Relaxed structures: I4/mmm HfH2(101) on Fdd2 Ag2O3(010)

8 cells of HfH2(101) on 4 of Ag2O3(010), with [10-1] along [101]; the film is strained by +2.9% and −3.2% in the plane and +0.2% along its normal. The learned potential PET-MAD placed the film on the substrate, for up to three pairs of terminations. DFT then relaxed up to 6 Å on each side of the interface, with the rest of the substrate held and the rest of the film rigid, and the same atoms of each slab alone.

The interface (56 Ag, 64 H, 32 Hf and 84 O atoms), relaxed in r2SCAN+rVV10:
236
Lattice="1.8104 5.2388 0 -12.6731 5.2388 0 0 0 46.08" pbc="T T F"
O -4.629 2.629 6.562
O -1.008 2.629 6.562
O -10.06 7.867 6.562
O -6.439 7.867 6.562
Ag -6.013 3.938 7.032
Ag -2.392 3.938 7.032
Ag 1.229 3.938 7.032
Ag -7.824 9.177 7.032
O -11.071 5.263 7.307
O -7.45 5.263 7.307
O -3.829 5.263 7.307
O -0.208 5.263 7.307
Ag -0.824 1.435 8.124
Ag -9.877 6.674 8.124
Ag -6.256 6.674 8.124
Ag -2.635 6.674 8.124
O -6.669 2.783 8.709
O -3.048 2.783 8.709
O 0.573 2.783 8.709
O -8.479 8.021 8.709
O -0.421 0.175 9.718
O -9.473 5.414 9.718
O -5.853 5.414 9.718
O -2.232 5.414 9.718
Ag -7.242 3.993 10.204
Ag -3.621 3.993 10.204
Ag 0 3.993 10.204
Ag -9.052 9.232 10.204
O -4.884 2.618 10.829
O -1.263 2.618 10.829
O -10.315 7.856 10.829
O -6.694 7.856 10.829
Ag -0.022 1.219 11.414
Ag -9.074 6.458 11.414
Ag -5.453 6.458 11.414
Ag -1.832 6.458 11.414
O -11.276 5.058 11.871
O -7.655 5.058 11.871
O -4.035 5.058 11.871
O -0.414 5.058 11.871
O -3.129 2.439 12.971
O 0.492 2.439 12.971
O -8.561 7.678 12.971
O -4.94 7.678 12.971
Ag -8.143 3.855 13.432
Ag -4.522 3.855 13.432
Ag -0.901 3.855 13.432
Ag -9.953 9.094 13.432
O -9.395 5.239 14.034
O -5.774 5.239 14.034
O -2.153 5.239 14.034
O 1.468 5.239 14.034
Ag -2.712 1.383 14.635
Ag -11.764 6.622 14.635
Ag -8.143 6.622 14.635
Ag -4.522 6.622 14.635
O -4.94 2.8 15.096
O -1.319 2.8 15.096
O -10.371 8.039 15.096
O -6.75 8.039 15.096
O -11.276 5.419 16.196
O -7.655 5.419 16.196
O -4.035 5.419 16.196
O -0.414 5.419 16.196
Ag -9.048 4.003 16.657
Ag -5.427 4.003 16.657
Ag -1.806 4.003 16.657
Ag -10.858 9.242 16.657
O -3.058 2.619 17.259
O 0.562 2.619 17.259
O -8.49 7.858 17.259
O -4.869 7.858 17.259
Ag -1.806 1.236 17.86
Ag -10.858 6.475 17.86
Ag -7.238 6.475 17.86
Ag -3.617 6.475 17.86
O -9.466 5.058 18.321
O -5.845 5.058 18.321
O -2.224 5.058 18.321
O 1.397 5.058 18.321
O -4.94 2.439 19.421
O -1.319 2.439 19.421
O -10.371 7.678 19.421
O -6.75 7.678 19.421
Ag -6.332 3.855 19.881
Ag -2.712 3.855 19.881
Ag 0.909 3.855 19.881
Ag -8.143 9.094 19.881
O -11.205 5.239 20.483
O -7.585 5.239 20.483
O -3.964 5.239 20.483
O -0.343 5.239 20.483
Ag -0.901 1.383 21.085
Ag -9.953 6.622 21.085
Ag -6.332 6.622 21.085
Ag -2.712 6.622 21.085
O -6.75 2.8 21.546
O -3.129 2.8 21.546
O 0.492 2.8 21.546
O -8.561 8.039 21.546
O -0.414 0.18 22.645
O -9.466 5.419 22.645
O -5.845 5.419 22.645
O -2.224 5.419 22.645
Ag -7.309 4.023 23.095
Ag -3.594 4.037 23.105
Ag -9.058 9.29 23.118
Ag -0.036 4.003 23.152
O -4.759 2.613 23.822
O -6.775 7.847 23.801
O -10.288 7.915 23.808
O -1.304 2.593 23.861
Ag 0.005 1.189 24.344
Ag -5.434 6.483 24.292
Ag -8.883 6.584 24.325
Ag -1.568 6.494 24.378
O -4.14 5.034 24.829
O -11.37 4.985 24.898
O -7.651 5.04 24.877
O -0.416 4.909 25.003
Ag -5.697 3.661 25.6
Ag -11.096 8.848 25.809
Ag -2.082 3.413 25.952
Ag -9.021 3.763 25.984
O -5.194 7.299 26.113
O 0.209 1.959 26.191
Ag -3.159 6.026 26.614
Ag -10.465 6.112 26.699
Ag -1.661 0.692 26.926
Ag -6.834 5.831 26.887
O -8.523 7.645 27.048
O -4.018 3.137 27.119
Hf -4.475 3.32 28.921
O -5.929 4.937 28.904
Hf -8.42 7.77 28.919
O 0.164 2.64 28.979
O -9.014 5.745 28.987
O -3.432 6.585 28.97
O -6.327 8.067 28.972
O -9.724 9.505 28.955
O -2.422 3.714 29.099
O -0.169 5.638 29.177
Hf 1.084 4.034 29.96
Hf -7.651 4.489 30.113
Hf -5.23 6.56 30.12
H -10.211 7.534 30.087
Hf -1.408 2.198 30.165
H -3.45 2.053 30.286
H -6.186 3.097 30.334
Hf -2.143 5.364 30.272
Hf -10.678 5.627 30.251
H -7.221 6.431 30.306
H 0.031 0.665 30.403
H -4.087 4.828 30.404
H -7.847 9.228 30.456
H -0.753 4.022 30.743
H 0.425 2.53 31.306
H -6.038 5.032 31.314
H -9.026 5.934 31.326
H -3.512 6.63 31.339
H -6.242 8.116 31.321
H -9.9 9.482 31.32
H -2.573 3.683 31.401
H -0.426 5.919 31.405
H -11.009 6.057 32.453
H -1.453 2.216 32.561
H -4.658 3.428 32.57
H 0.967 4.193 32.556
H -7.827 4.688 32.565
H -2.16 5.425 32.596
H -5.332 6.667 32.571
H -8.508 7.961 32.556
Hf -9.094 6.153 33.24
Hf -6.582 8.13 33.244
Hf -9.763 9.474 33.244
Hf 0.458 2.348 33.256
Hf -2.758 3.644 33.307
Hf -5.937 4.89 33.265
Hf -0.239 5.685 33.3
Hf -3.441 6.875 33.273
H -0.827 3.804 33.945
H -0.136 0.498 33.959
H -3.36 1.819 33.975
H -6.513 3.067 33.963
H -9.679 4.334 33.974
H -4.043 5.054 33.97
H -7.207 6.327 33.96
H -10.328 7.639 33.964
H 0.431 2.099 35.359
H -2.737 3.409 35.359
H -5.906 4.718 35.359
H -0.248 5.373 35.359
H -9.074 6.028 35.359
H -3.416 6.683 35.359
H -6.585 7.993 35.359
H -9.753 9.302 35.359
Hf -0.161 0.271 36.032
Hf -3.329 1.58 36.032
Hf -6.497 2.89 36.032
Hf -0.84 3.545 36.032
Hf -9.665 4.2 36.032
Hf -4.008 4.854 36.032
Hf -7.176 6.164 36.032
Hf -10.344 7.474 36.032
H -1.427 1.712 36.771
H -4.595 3.022 36.771
H 1.063 3.677 36.771
H -7.763 4.332 36.771
H -2.106 4.986 36.771
H -10.931 5.641 36.771
H -5.274 6.296 36.771
H -8.442 7.606 36.771
H -0.843 3.294 38.106
H -4.011 4.604 38.106
H 1.647 5.259 38.106
H -7.179 5.914 38.106
H -1.522 6.569 38.106
H -10.348 7.223 38.106
H -4.69 7.878 38.106
H -7.858 9.188 38.106
Hf -1.425 1.455 38.791
Hf -4.593 2.765 38.791
Hf 1.065 3.42 38.791
Hf -7.761 4.075 38.791
Hf -2.104 4.729 38.791
Hf -10.93 5.384 38.791
Hf -5.272 6.039 38.791
Hf -8.44 7.349 38.791
H 0.469 1.628 39.599
H -2.699 2.938 39.599
H -5.867 4.248 39.599
H -0.21 4.902 39.599
H -9.035 5.557 39.599
H -3.378 6.212 39.599
H -6.546 7.522 39.599
H -9.714 8.832 39.599

The strained slab of I4/mmm HfH2(101) alone (64 H and 32 Hf atoms), relaxed in r2SCAN+rVV10:
96
Lattice="1.8104 5.2388 0 -12.6731 5.2388 0 0 0 23.04" pbc="T T F"
H -0.327 1.082 6.612
H -3.495 2.392 6.612
H -6.664 3.701 6.612
H -1.006 4.356 6.612
H -9.832 5.011 6.612
H -4.174 5.666 6.612
H -7.343 6.976 6.612
H -10.511 8.285 6.612
Hf -1.591 2.576 7.474
Hf -4.759 3.885 7.474
Hf 0.898 4.54 7.474
Hf -7.928 5.195 7.474
Hf -2.27 5.85 7.474
Hf -11.096 6.505 7.474
Hf -5.438 7.16 7.474
Hf -8.606 8.47 7.474
H 0.314 2.695 8.094
H -2.854 4.005 8.095
H -6.022 5.314 8.094
H -0.365 5.969 8.094
H -9.191 6.624 8.094
H -3.533 7.279 8.094
H -6.701 8.588 8.094
H -9.87 9.898 8.094
H -1.569 2.3 9.44
H -4.737 3.61 9.44
H 0.92 4.265 9.44
H -7.906 4.92 9.44
H -2.248 5.574 9.44
H -11.074 6.229 9.44
H -5.416 6.884 9.44
H -8.585 8.194 9.44
Hf 0.339 2.408 10.17
Hf -2.829 3.717 10.17
Hf -5.998 5.027 10.17
Hf -0.34 5.682 10.17
Hf -9.166 6.337 10.17
Hf -3.508 6.991 10.17
Hf -6.677 8.301 10.17
Hf -9.845 9.611 10.17
H -0.241 0.566 10.845
H -3.41 1.876 10.845
H -6.578 3.186 10.845
H -0.92 3.84 10.845
H -9.746 4.495 10.845
H -4.088 5.15 10.845
H -7.257 6.46 10.845
H -10.425 7.769 10.845
H 0.382 2.095 12.187
H -2.786 3.404 12.187
H -5.955 4.714 12.187
H -0.297 5.369 12.187
H -9.123 6.024 12.187
H -3.465 6.678 12.187
H -6.634 7.988 12.187
H -9.802 9.298 12.187
Hf -0.21 0.266 12.86
Hf -3.378 1.576 12.86
Hf -6.546 2.885 12.86
Hf -0.888 3.54 12.86
Hf -9.714 4.195 12.86
Hf -4.057 4.85 12.86
Hf -7.225 6.16 12.86
Hf -10.393 7.469 12.86
H -1.476 1.708 13.599
H -4.644 3.017 13.599
H 1.014 3.672 13.599
H -7.812 4.327 13.599
H -2.154 4.982 13.599
H -10.98 5.637 13.599
H -5.323 6.292 13.599
H -8.491 7.601 13.599
H -0.892 3.29 14.934
H -4.06 4.6 14.934
H 1.598 5.254 14.934
H -7.228 5.909 14.934
H -1.571 6.564 14.934
H -10.396 7.219 14.934
H -4.739 7.874 14.934
H -7.907 9.184 14.934
Hf -1.474 1.451 15.619
Hf -4.642 2.76 15.619
Hf 1.016 3.415 15.619
Hf -7.81 4.07 15.619
Hf -2.152 4.725 15.619
Hf -10.978 5.38 15.619
Hf -5.321 6.035 15.619
Hf -8.489 7.344 15.619
H 0.42 1.624 16.427
H -2.748 2.933 16.427
H -5.916 4.243 16.427
H -0.258 4.898 16.427
H -9.084 5.553 16.427
H -3.427 6.208 16.427
H -6.595 7.517 16.427
H -9.763 8.827 16.427
